Relaxed structures from a DFT study of the reaction Mo(PhEt)2* → Mo(cyclo[C(CHCH3)CHCHCHCHCH])(PhEt)* + H* on Mo(110) precovered with 9.1 NH per nm²

They can include metastable forms and reference structures, such as a clean host or a free molecule. Learned potentials proposed many of the starting structures, and made any amorphous part.

A slab (H16Mo100N16), relaxed in rev-vdW-DF2 with the first 50 atoms held:
132
Lattice="13.6343 0 0 -4.5448 12.8545 0 0 0 27.5" pbc="T T F"
Mo 0 0 6
Mo 2.727 0 6
Mo 5.454 0 6
Mo 8.181 0 6
Mo 10.907 0 6
Mo -0.909 2.571 6
Mo 1.818 2.571 6
Mo 4.545 2.571 6
Mo 7.272 2.571 6
Mo 9.998 2.571 6
Mo -1.818 5.142 6
Mo 0.909 5.142 6
Mo 3.636 5.142 6
Mo 6.363 5.142 6
Mo 9.089 5.142 6
Mo -2.727 7.713 6
Mo 0 7.713 6
Mo 2.727 7.713 6
Mo 5.454 7.713 6
Mo 8.181 7.713 6
Mo -3.636 10.284 6
Mo -0.909 10.284 6
Mo 1.818 10.284 6
Mo 4.545 10.284 6
Mo 7.272 10.284 6
Mo 0.909 1.286 8.226
Mo 3.636 1.286 8.226
Mo 6.363 1.286 8.226
Mo 9.089 1.286 8.226
Mo 11.816 1.286 8.226
Mo 0 3.856 8.226
Mo 2.727 3.856 8.226
Mo 5.454 3.856 8.226
Mo 8.181 3.856 8.226
Mo 10.907 3.856 8.226
Mo -0.909 6.427 8.226
Mo 1.818 6.427 8.226
Mo 4.545 6.427 8.226
Mo 7.272 6.427 8.226
Mo 9.999 6.427 8.226
Mo -1.818 8.998 8.226
Mo 0.909 8.998 8.226
Mo 3.636 8.998 8.226
Mo 6.363 8.998 8.226
Mo 9.089 8.998 8.226
Mo -2.727 11.569 8.226
Mo 0 11.569 8.226
Mo 2.727 11.569 8.226
Mo 5.454 11.569 8.226
Mo 8.181 11.569 8.226
Mo 8.189 0.011 10.422
Mo 5.459 0.081 10.418
Mo 1.812 2.569 10.431
Mo -1.785 5.056 10.448
Mo 9.086 5.12 10.441
Mo 5.462 7.721 10.447
Mo 8.171 7.697 10.44
Mo 4.561 10.301 10.404
Mo 1.832 10.359 10.446
Mo 9.094 12.769 10.438
Mo 2.754 0.005 10.462
Mo 10.003 2.531 10.466
Mo 12.733 2.489 10.461
Mo 4.485 2.631 10.457
Mo 7.258 2.592 10.453
Mo 0.922 5.122 10.454
Mo 6.338 5.148 10.457
Mo 3.615 5.201 10.488
Mo -2.701 7.643 10.46
Mo 0.039 7.709 10.467
Mo 2.738 7.787 10.462
Mo -3.59 10.224 10.474
Mo -0.867 10.289 10.458
Mo 7.267 10.25 10.475
Mo 6.35 12.819 10.482
Mo 6.339 1.364 12.547
Mo 3.569 1.415 12.614
Mo 8.189 3.94 12.625
Mo 3.621 9.132 12.643
Mo 2.744 11.661 12.555
Mo 0.045 11.828 12.641
Mo 0.949 0.885 12.664
Mo 9.056 1.399 12.715
Mo 0.121 3.418 12.711
Mo 5.495 3.921 12.734
Mo 2.691 4.116 12.708
Mo -0.765 5.991 12.693
Mo 10.129 6.371 12.672
Mo 4.466 6.52 12.707
Mo 7.286 6.486 12.704
Mo 1.742 6.775 12.689
Mo -1.66 8.633 12.687
Mo 6.368 9.079 12.697
Mo 0.83 9.336 12.687
Mo -2.589 11.272 12.674
Mo 5.419 11.676 12.715
Mo 11.87 1.175 12.764
Mo 10.946 3.77 12.777
Mo 9.159 8.88 12.755
Mo 8.236 11.442 12.755
N 1.943 2.398 13.747
N 0.019 7.685 13.745
N 0.974 5.082 13.755
N -0.918 10.348 13.775
N 13.188 0.213 14.008
N 10.314 0.422 13.977
N 12.266 2.799 14.028
N 9.388 3.033 13.981
N 4.154 4.864 13.98
N 6.934 4.865 13.965
N 11.353 5.396 14.002
N 3.211 7.581 13.976
N 10.505 7.947 13.973
N 7.633 8.065 13.99
N 9.611 10.53 13.966
N 6.685 10.685 13.97
H 1.937 2.406 14.777
H 0.956 5.107 14.786
H 0.016 7.703 14.777
H -0.905 10.341 14.803
H 13.223 0.181 15.033
H 10.386 0.397 15
H 9.401 2.994 15.006
H 6.881 4.864 14.99
H 4.159 4.999 14.998
H 11.336 5.414 15.029
H 3.225 7.624 15.002
H 10.546 7.853 14.994
H 7.698 8.084 15.014
H 9.669 10.495 14.991
H 6.759 10.657 14.993
H 12.261 2.747 15.054
